Relaxed structures from a DFT study of these cases:
- interstitial H in CuAl2 (I4/mcm)
- a neutral Al vacancy in CuAl2 (I4/mcm)
- H trapped at a vacancy of Al in CuAl2 (I4/mcm)
- a neutral Cu vacancy in CuAl2 (I4/mcm)
- H trapped at a vacancy of Cu in CuAl2 (I4/mcm); H next to 2 Al
- H migration by the interstitial mechanism in CuAl2 (I4/mcm)

They can include metastable forms, forms that only their symmetry keeps from distorting, and reference structures, such as a clean host or a free molecule. Many lattices were held, and may come from another functional. Learned potentials proposed many of the starting structures, and made any amorphous part.

A supercell (64 Al, 32 Cu and 1 H atoms), relaxed in r2SCAN:
97
Lattice="0 -11.996 0 11.996 0 0 -5.998 -5.998 9.5943" pbc="T T T"
Al 9.946 -11.044 0
Al 9.944 -5.051 0.049
Al 3.951 -5.049 -0.001
Al 6.954 -3.951 0
Al 2.05 -0.949 0.048
Al 0.962 -3.958 0.057
Al 11.039 -2.04 0.06
Cu -0.001 -11.983 1.214
Cu 5.998 -12.001 1.188
Cu 2.995 -8.997 1.19
Cu 8.998 -9 1.19
Cu 0.006 -6.006 1.211
Cu 5.996 -5.997 1.19
Cu 3.012 -3.001 1.212
Cu 8.989 -2.994 1.214
Al 3.959 -12.955 2.397
Al 9.949 -12.945 2.409
Al 2.041 -11.037 2.399
Al 8.047 -11.049 2.386
Al -0.949 -9.945 2.398
Al 5.046 -9.95 2.382
Al 0.947 -8.049 2.397
Al 6.946 -8.049 2.383
Al 9.956 -6.957 2.397
Al 3.948 -6.949 2.387
Al 2.051 -5.046 2.407
Al 8.038 -5.039 2.399
Al -0.948 -3.948 2.413
Al 5.051 -3.948 2.398
Al 6.947 -2.052 2.398
Al 0.953 -2.047 2.415
Cu 0 -11.991 3.607
Cu 6 -12.009 3.582
Cu 2.987 -8.995 3.583
Cu 9.006 -9.002 3.582
Cu 0.003 -5.999 3.604
Cu 5.992 -5.99 3.583
Cu 3.005 -2.998 3.606
Cu 8.995 -2.997 3.606
Al 6.958 -9.958 4.736
Al 5.037 -8.036 4.738
Al 8.047 -6.947 4.748
Al -0.954 -14.039 4.801
Al 5.049 -14.041 4.798
Al 2.046 -12.949 4.8
Al 8.046 -12.949 4.797
Al -2.047 -11.048 4.798
Al 3.948 -11.048 4.75
Al 0.956 -9.946 4.8
Al -0.954 -8.047 4.795
Al 2.046 -6.949 4.795
Al -2.046 -5.045 4.797
Al 3.946 -5.046 4.797
Al 0.956 -3.952 4.8
Al 6.949 -3.954 4.797
Cu -2.999 -14.998 5.997
Cu 3 -14.992 5.997
Cu 0.003 -11.995 5.999
Cu 6.006 -11.993 5.987
Cu -3.001 -9.008 5.986
Cu 3.008 -8.987 5.989
Cu -0.002 -5.997 5.995
Cu 5.985 -5.998 5.988
Al -0.948 -15.943 7.193
Al 5.048 -15.945 7.197
Al 0.946 -14.049 7.196
Al 6.947 -14.044 7.195
Al -2.035 -12.961 7.196
Al 3.952 -12.967 7.196
Al -3.932 -11.062 7.193
Al 2.03 -11.042 7.197
Al 4.845 -10.153 7.199
Al -0.951 -9.946 7.196
H 5.996 -8.994 7.185
Al 0.954 -8.049 7.194
Al 7.154 -7.842 7.195
Al -2.03 -6.953 7.192
Al 3.932 -6.931 7.197
Al -3.954 -5.029 7.196
Al 2.033 -5.033 7.193
Cu -2.999 -14.998 8.392
Cu 2.998 -14.993 8.392
Cu 0.002 -11.997 8.393
Cu 6.009 -11.993 8.402
Cu -3.004 -9.006 8.401
Cu 3.004 -8.988 8.404
Cu -0.003 -6 8.39
Cu 5.985 -6.004 8.402
Al -2.045 -17.041 9.59
Al 0.954 -15.952 9.588
Al -5.048 -15.949 9.593
Al -0.955 -14.042 9.59
Al 5.047 -14.04 9.593
Al 2.044 -12.951 9.592
Al -3.949 -12.949 9.592
Al -0.953 -8.049 9.59
Al 2.046 -6.949 9.592

A supercell (64 Al, 32 Cu and 1 H atoms), relaxed in r2SCAN:
97
Lattice="0 -11.996 0 11.996 0 0 -5.998 -5.998 9.5943" pbc="T T T"
Al 9.946 -11.042 0.001
Al 3.953 -5.048 0
Al 9.962 -5.033 0.023
Al 2.034 -0.965 0.021
Al 0.969 -3.967 0.069
Al 11.03 -2.03 0.069
Cu -0.002 -11.982 1.214
Cu 5.995 -12.001 1.188
Cu 2.995 -8.999 1.188
Cu 8.998 -8.997 1.191
Cu 0.006 -6.008 1.211
Cu 5.999 -5.996 1.19
Cu 3.012 -3.002 1.212
Cu 8.986 -2.993 1.212
Al 3.955 -12.957 2.394
Al 9.946 -12.942 2.413
Al 2.04 -11.038 2.395
Al 8.043 -11.045 2.389
Al -0.949 -9.942 2.399
Al 5.047 -9.949 2.381
Al 0.949 -8.049 2.398
Al 6.946 -8.049 2.382
Al 3.951 -6.952 2.389
Al 9.958 -6.955 2.395
Al 2.053 -5.049 2.415
Al 8.04 -5.037 2.394
Al -0.948 -3.947 2.415
Al 5.052 -3.948 2.398
Al 6.946 -2.051 2.397
Al 0.952 -2.047 2.417
Cu 0 -11.99 3.607
Cu 6 -12.007 3.583
Cu 2.991 -8.995 3.583
Cu 9.002 -9.002 3.584
Cu 0.003 -5.999 3.605
Cu 5.993 -5.993 3.583
Cu 3.004 -3 3.607
Cu 8.996 -2.995 3.605
Al 3.936 -11.06 4.732
Al 8.06 -6.934 4.731
Al -0.953 -14.039 4.803
Al 5.049 -14.042 4.797
Al 2.041 -12.954 4.801
Al 8.047 -12.949 4.797
Al -2.046 -11.047 4.798
Al 6.955 -9.959 4.751
Al 0.954 -9.945 4.797
Al -0.955 -8.046 4.795
Al 5.041 -8.04 4.752
Al 2.047 -6.948 4.796
Al -2.041 -5.039 4.798
Al 3.949 -5.045 4.797
Al 0.955 -3.951 4.804
Al 6.949 -3.955 4.795
Cu -3 -14.998 5.998
Cu 3.001 -14.992 6.001
Cu 0.004 -11.993 6
Cu 6.008 -11.996 5.987
Cu -3.004 -9.009 5.984
Cu 3.002 -8.985 5.986
Cu -0.003 -5.999 5.998
Cu 5.985 -6.003 5.984
Al 4.875 -10.121 7.131
Al 7.12 -7.875 7.129
Al -0.947 -15.943 7.195
Al 5.049 -15.947 7.196
Al 0.948 -14.046 7.197
Al 6.947 -14.044 7.195
Al -2.034 -12.959 7.194
Al 3.955 -12.961 7.195
Al -3.932 -11.065 7.201
Al 2.034 -11.04 7.194
Al -0.954 -9.945 7.196
Al 0.953 -8.048 7.195
Al -2.035 -6.955 7.192
Al 3.929 -6.93 7.204
Al -3.956 -5.034 7.193
Al 2.034 -5.033 7.195
H 5.998 -8.999 7.579
Cu -2.998 -15 8.392
Cu 2.998 -14.99 8.395
Cu 0.005 -11.996 8.394
Cu 6.008 -11.99 8.399
Cu -3.01 -9.008 8.397
Cu 3.008 -8.989 8.399
Cu -0.006 -5.999 8.392
Cu 5.985 -6.008 8.398
Al -2.057 -17.051 9.589
Al -5.048 -15.952 9.589
Al 0.953 -15.95 9.589
Al -0.954 -14.041 9.588
Al 5.048 -14.037 9.591
Al -3.948 -12.95 9.593
Al 2.056 -12.939 9.592
Al 0.958 -9.947 9.59
Al -0.958 -8.049 9.588
Al 2.045 -6.947 9.592

A supercell (63 Al, 32 Cu and 1 H atoms), relaxed in r2SCAN:
96
Lattice="0 -11.996 0 11.996 0 0 -5.998 -5.998 9.5943" pbc="T T T"
Al 3.951 -11.03 0.004
Al 9.94 -11.032 0.002
Al 5.026 -8.025 0.007
Al 8.029 -6.95 0
Al 2.019 -6.932 0
Al 9.947 -5.066 0.004
Al 3.931 -5.017 -0.001
Al 5.067 -2.032 0.001
Al 10.885 -1.886 0.043
Al 2.065 -0.95 0.003
Al 8.033 -0.944 0.005
Cu 0.002 -11.992 1.21
Cu 6.003 -11.983 1.202
Cu 2.988 -8.981 1.2
Cu 8.983 -9.001 1.196
Cu -0.031 -6.019 1.189
Cu 5.981 -5.987 1.198
Cu 3.018 -2.966 1.188
Cu 8.997 -2.999 1.211
Al 1.981 -4.982 2.293
Al 3.967 -12.948 2.396
Al 2.038 -11.034 2.394
Al 8.025 -11.023 2.397
Al -0.966 -9.956 2.406
Al 5.045 -9.941 2.404
Al 0.934 -8.056 2.405
Al 6.94 -8.045 2.401
Al 9.947 -6.966 2.392
Al 3.927 -6.928 2.406
Al 8.034 -5.036 2.394
Al -0.937 -3.958 2.395
Al 5.053 -3.935 2.405
Al 0.956 -2.063 2.393
Al 6.955 -2.037 2.41
Al 9.914 -12.912 2.457
Cu 0.002 -12.004 3.603
Cu 6.001 -11.995 3.605
Cu 2.998 -8.99 3.597
Cu 8.997 -8.997 3.602
Cu 0.003 -6.005 3.581
Cu 5.988 -5.999 3.595
Cu 3 -3.007 3.58
Cu 9.006 -3 3.605
Al -0.932 -14.062 4.784
Al 5.042 -14.039 4.793
Al 2.042 -12.965 4.796
Al 8.048 -12.947 4.818
Al 3.934 -11.068 4.754
Al -2.049 -11.047 4.816
Al 6.975 -9.973 4.784
Al 0.955 -9.947 4.799
Al 5.053 -8.054 4.786
Al -0.957 -8.043 4.793
Al 2.047 -6.945 4.789
Al 8.066 -6.934 4.75
Al 3.94 -5.053 4.787
Al -2.033 -5.043 4.797
Al 0.978 -3.982 4.79
Al 6.947 -3.955 4.799
Cu -2.997 -15.002 5.997
Cu 3 -15 5.985
Cu 0.007 -11.998 5.996
Cu 6.014 -11.991 6.01
Cu -3.003 -9.011 6.008
Cu 3.021 -8.997 5.995
Cu 0.001 -6.003 5.989
Cu 5.995 -6.021 5.993
Al 5.032 -15.966 7.19
Al -0.949 -15.943 7.19
Al 6.934 -14.067 7.19
Al 0.943 -14.049 7.189
Al -2.021 -12.974 7.179
Al 3.945 -12.972 7.184
Al 2.038 -11.04 7.197
Al 4.956 -10.064 7.159
Al -0.931 -9.935 7.188
Al 0.969 -8.033 7.195
Al 7.069 -7.955 7.157
Al -2.023 -6.944 7.186
Al 3.908 -6.908 7.177
Al -3.956 -5.037 7.197
Al 2.024 -5.026 7.191
Al -3.931 -11.061 7.265
H 6.063 -9.059 7.988
Cu -3.003 -14.987 8.396
Cu 2.983 -14.997 8.389
Cu -0.007 -11.991 8.395
Cu 5.979 -12.037 8.396
Cu -2.955 -8.976 8.397
Cu 3.004 -8.994 8.397
Cu 0.001 -5.983 8.396
Cu 5.994 -6.005 8.396
Al -5.041 -15.952 9.592
Al 0.935 -15.93 9.592
Al 5.031 -14.062 9.591
Al 0.958 -9.954 9.593

A supercell (64 Al, 31 Cu and 1 H atoms), relaxed in r2SCAN:
96
Lattice="0 -11.996 0 11.996 0 0 -5.998 -5.998 9.5943" pbc="T T T"
Al 3.946 -11.048 0.003
Al 9.951 -11.03 0.006
Al 5.028 -8.033 0.004
Al 2.001 -6.932 0.016
Al 0.948 -4.011 0.006
Al 2.038 -0.963 0.006
Cu -0.004 -11.995 1.203
Cu 6.002 -11.997 1.201
Cu 2.983 -8.986 1.202
Cu 9.003 -8.959 1.187
Cu 5.996 -6.007 1.187
Cu 2.987 -3.011 1.196
Cu 9.018 -3.015 1.191
Al 10.189 -7.009 2.249
Al 3.95 -12.95 2.398
Al 9.954 -12.957 2.397
Al 2.037 -11.036 2.4
Al 8.05 -11.029 2.397
Al -0.945 -9.93 2.4
Al 5.043 -9.947 2.397
Al 6.933 -8.055 2.394
Al 0.953 -7.992 2.377
Al 3.941 -6.95 2.407
Al 2.001 -5.055 2.386
Al 7.879 -4.877 2.351
Al -0.927 -3.993 2.377
Al 5.029 -3.954 2.388
Al 0.944 -2.058 2.401
Al 6.945 -2.045 2.397
H 8.928 -6.072 2.821
Cu -0.001 -5.982 3.54
Cu -0.004 -11.989 3.599
Cu 5.998 -11.998 3.598
Cu 2.99 -9.004 3.598
Cu 8.992 -8.962 3.587
Cu 5.997 -6.005 3.605
Cu 3.003 -2.999 3.593
Cu 9.006 -3.004 3.604
Al -0.954 -14.043 4.795
Al 5.05 -14.048 4.797
Al 8.047 -12.951 4.797
Al 2.051 -12.944 4.796
Al -2.065 -11.036 4.787
Al 3.954 -11.041 4.801
Al 6.962 -9.956 4.796
Al 0.926 -9.922 4.792
Al -0.98 -7.995 4.773
Al 5.038 -8.046 4.803
Al 2.03 -6.946 4.781
Al 3.938 -5.06 4.789
Al -2.02 -5.034 4.841
Al 0.956 -3.968 4.78
Al 6.964 -3.963 4.826
Al 8.042 -6.946 4.851
Cu -2.997 -14.985 6.01
Cu 2.996 -14.999 5.982
Cu -0.009 -11.992 5.984
Cu 6 -11.997 5.995
Cu -3 -9.004 5.997
Cu 2.995 -8.996 5.988
Cu 0.013 -5.995 5.999
Cu 5.983 -5.999 6.008
Al -0.949 -15.945 7.209
Al 5.056 -15.938 7.19
Al 0.942 -14.053 7.173
Al 6.952 -14.031 7.204
Al 3.969 -12.951 7.193
Al -2.057 -12.942 7.197
Al -3.969 -11.042 7.203
Al 2.046 -11.045 7.183
Al 5.051 -9.963 7.197
Al -0.953 -9.936 7.181
Al 6.933 -8.064 7.211
Al 0.952 -8.041 7.188
Al -2.037 -6.959 7.203
Al 3.946 -6.956 7.193
Al -3.947 -5.049 7.206
Al 2.045 -5.042 7.19
Cu -2.992 -14.991 8.403
Cu 2.993 -15.005 8.376
Cu -0.011 -11.999 8.375
Cu 6.007 -11.999 8.442
Cu -3.006 -8.998 8.394
Cu 2.996 -8.997 8.383
Cu 0.005 -5.996 8.4
Cu 5.992 -6.005 8.399
Al 5.076 -14.047 9.51
Al 2.054 -12.939 9.544
Al 0.945 -9.944 9.536
Al -5.031 -15.963 9.588
Al 0.961 -15.949 9.59
Al 4.007 -11.054 9.574
Al -2.057 -11.049 9.582
Al -0.961 -8.042 9.59
Al 5.043 -8.05 9.589
Al 2.06 -6.945 9.592

A supercell (64 Al, 31 Cu and 1 H atoms), relaxed in r2SCAN:
96
Lattice="0 -11.996 0 11.996 0 0 -5.998 -5.998 9.5943" pbc="T T T"
Al 9.954 -11.033 0.006
Al 6.953 -9.948 0.004
Al 5.035 -8.034 0.009
Al 11.06 -8 0.007
Al 1.987 -6.943 0.02
Al 6.966 -3.957 0.005
Al 8.052 -0.953 -0.001
Cu -0.011 -12 1.189
Cu 5.998 -12.001 1.2
Cu 2.989 -8.989 1.198
Cu 9.011 -8.98 1.205
Cu 5.998 -5.992 1.204
Cu 2.984 -3.018 1.189
Cu 9.034 -3.01 1.189
Al -0.976 -4.176 2.217
Al 1.087 -1.913 2.336
Al 3.958 -12.953 2.397
Al 9.932 -12.93 2.399
Al 2.034 -11.026 2.389
Al 8.033 -11.026 2.399
Al -0.947 -9.939 2.406
Al 5.053 -9.943 2.398
Al 0.94 -7.999 2.375
Al 6.953 -8.041 2.4
Al 3.954 -6.957 2.403
Al 10.003 -6.954 2.387
Al 2.018 -5.075 2.392
Al 8.054 -5.043 2.399
Al 5.037 -3.951 2.395
Al 6.961 -2.059 2.397
H -0.084 -2.942 2.953
Cu 0.018 -5.996 3.534
Cu -0.01 -11.996 3.604
Cu 5.995 -11.998 3.599
Cu 3 -9.007 3.593
Cu 8.993 -8.987 3.602
Cu 6.006 -5.995 3.6
Cu 2.99 -3.009 3.6
Cu 9.031 -2.997 3.587
Al 5.038 -14.043 4.794
Al 2.038 -12.957 4.812
Al 8.041 -12.956 4.794
Al 3.946 -11.051 4.796
Al -2.06 -11.043 4.802
Al 6.956 -9.957 4.798
Al 0.946 -9.944 4.786
Al -0.948 -8.026 4.778
Al 5.046 -8.046 4.796
Al 2.038 -6.955 4.778
Al 8.074 -6.923 4.792
Al 3.943 -5.056 4.794
Al -1.998 -5.024 4.766
Al 0.976 -3.988 4.844
Al 6.962 -3.941 4.788
Al -0.963 -14.023 4.855
Cu -3.003 -14.995 5.995
Cu 3.01 -14.995 6.007
Cu -0.005 -11.981 6.008
Cu 5.996 -12.001 5.998
Cu -2.999 -8.996 5.992
Cu 2.995 -8.999 5.983
Cu 0.006 -6.011 5.993
Cu 6.001 -5.993 5.987
Al -0.952 -15.951 7.201
Al 5.062 -15.931 7.197
Al 0.944 -14.053 7.205
Al 6.95 -14.028 7.206
Al 3.968 -12.956 7.206
Al -2.064 -12.937 7.212
Al -3.971 -11.047 7.207
Al 2.044 -11.045 7.192
Al 5.046 -9.963 7.19
Al -0.95 -9.932 7.196
Al 6.937 -8.056 7.183
Al 0.955 -8.046 7.191
Al -2.034 -6.957 7.187
Al 3.948 -6.95 7.18
Al -3.949 -5.037 7.183
Al 2.05 -5.048 7.208
Cu -2.998 -14.991 8.395
Cu 3.005 -15.001 8.401
Cu -0.008 -11.989 8.399
Cu 5.995 -12.001 8.448
Cu -3.002 -8.998 8.385
Cu 2.99 -8.994 8.378
Cu 0.004 -6.001 8.396
Cu 5.993 -5.994 8.379
Al 3.941 -11.084 9.518
Al 5.042 -8.044 9.55
Al -3.938 -6.935 9.541
Al -2.04 -17.034 9.593
Al -5.047 -15.943 9.581
Al 2.03 -12.965 9.589
Al -2.064 -11.052 9.591
Al -5.05 -10.007 9.573
Al -0.953 -8.049 9.589

A supercell (64 Al, 31 Cu and 1 H atoms), relaxed in r2SCAN:
96
Lattice="0 -11.996 0 11.996 0 0 -5.998 -5.998 9.5943" pbc="T T T"
Al 9.956 -11.031 0.005
Al 6.961 -9.947 0.006
Al 5.038 -8.043 0.003
Al 11.067 -7.987 0.009
Al 3.946 -5.057 0.006
Al 9.98 -5.054 0.009
Al 5.053 -2.04 0
Al 11.032 -2.05 0.004
Al 8.054 -0.944 0.002
H 0.885 -5.208 1.139
Cu 0 -11.996 1.196
Cu 6.005 -11.988 1.204
Cu 2.991 -8.992 1.197
Cu 9.025 -8.97 1.204
Cu 6.003 -5.999 1.2
Cu 3.022 -2.981 1.199
Cu 8.997 -3.004 1.198
Al 9.951 -12.957 2.393
Al 3.958 -12.944 2.404
Al 2.038 -11.031 2.397
Al 8.048 -11.032 2.401
Al -0.942 -9.943 2.408
Al 5.052 -9.938 2.397
Al 0.937 -8.009 2.383
Al 6.964 -8.04 2.397
Al 3.938 -6.95 2.388
Al 10.015 -6.927 2.385
Al 2.051 -5.036 2.42
Al 8.047 -5.042 2.406
Al -0.982 -3.993 2.406
Al 5.049 -3.949 2.406
Al 0.935 -2.068 2.392
Al 6.948 -2.048 2.403
Cu 0.001 -12.006 3.595
Cu 5.998 -11.993 3.6
Cu 3.002 -8.999 3.597
Cu 9.001 -8.99 3.602
Cu 0 -6.001 3.552
Cu 5.994 -6 3.597
Cu 2.993 -3 3.597
Cu 8.988 -2.992 3.601
Al -0.951 -14.053 4.799
Al 5.033 -14.033 4.805
Al 2.049 -12.947 4.799
Al 8.044 -12.947 4.797
Al -2.05 -11.05 4.797
Al 3.946 -11.046 4.794
Al 6.963 -9.959 4.807
Al 0.95 -9.948 4.792
Al -0.951 -8.035 4.787
Al 5.047 -8.05 4.798
Al 2.036 -6.946 4.779
Al 8.057 -6.942 4.797
Al -2.038 -5.051 4.793
Al 3.941 -5.059 4.807
Al 0.941 -3.971 4.781
Al 6.939 -3.946 4.8
Cu -3.006 -15.001 5.994
Cu 2.989 -14.998 5.994
Cu 0 -12 5.994
Cu 5.994 -11.996 5.998
Cu -2.998 -9.006 6.001
Cu 2.998 -8.996 5.994
Cu -0.002 -6.003 5.995
Cu 5.996 -6 5.995
Al -0.953 -15.949 7.198
Al 5.053 -15.934 7.198
Al 0.948 -14.049 7.198
Al 6.944 -14.032 7.206
Al -2.053 -12.95 7.188
Al 3.962 -12.949 7.208
Al -3.969 -11.056 7.219
Al 2.05 -11.047 7.198
Al 5.051 -9.958 7.212
Al -0.947 -9.95 7.191
Al 6.939 -8.053 7.187
Al 0.949 -8.05 7.199
Al -2.037 -6.962 7.193
Al 3.945 -6.946 7.189
Al -3.946 -5.056 7.188
Al 2.035 -5.032 7.193
Cu -2.993 -15.005 8.387
Cu 3.005 -14.991 8.398
Cu -0.006 -11.996 8.393
Cu 5.995 -11.995 8.443
Cu -2.995 -9.002 8.396
Cu 2.996 -8.991 8.39
Cu 0.003 -5.998 8.398
Cu 5.997 -5.999 8.391
Al -2.048 -17.043 9.592
Al -5.041 -15.947 9.584
Al -3.978 -12.964 9.586
Al 2.055 -12.94 9.588
Al 0.967 -9.959 9.593
Al -5.041 -9.92 9.567
Al -3.948 -6.947 9.591
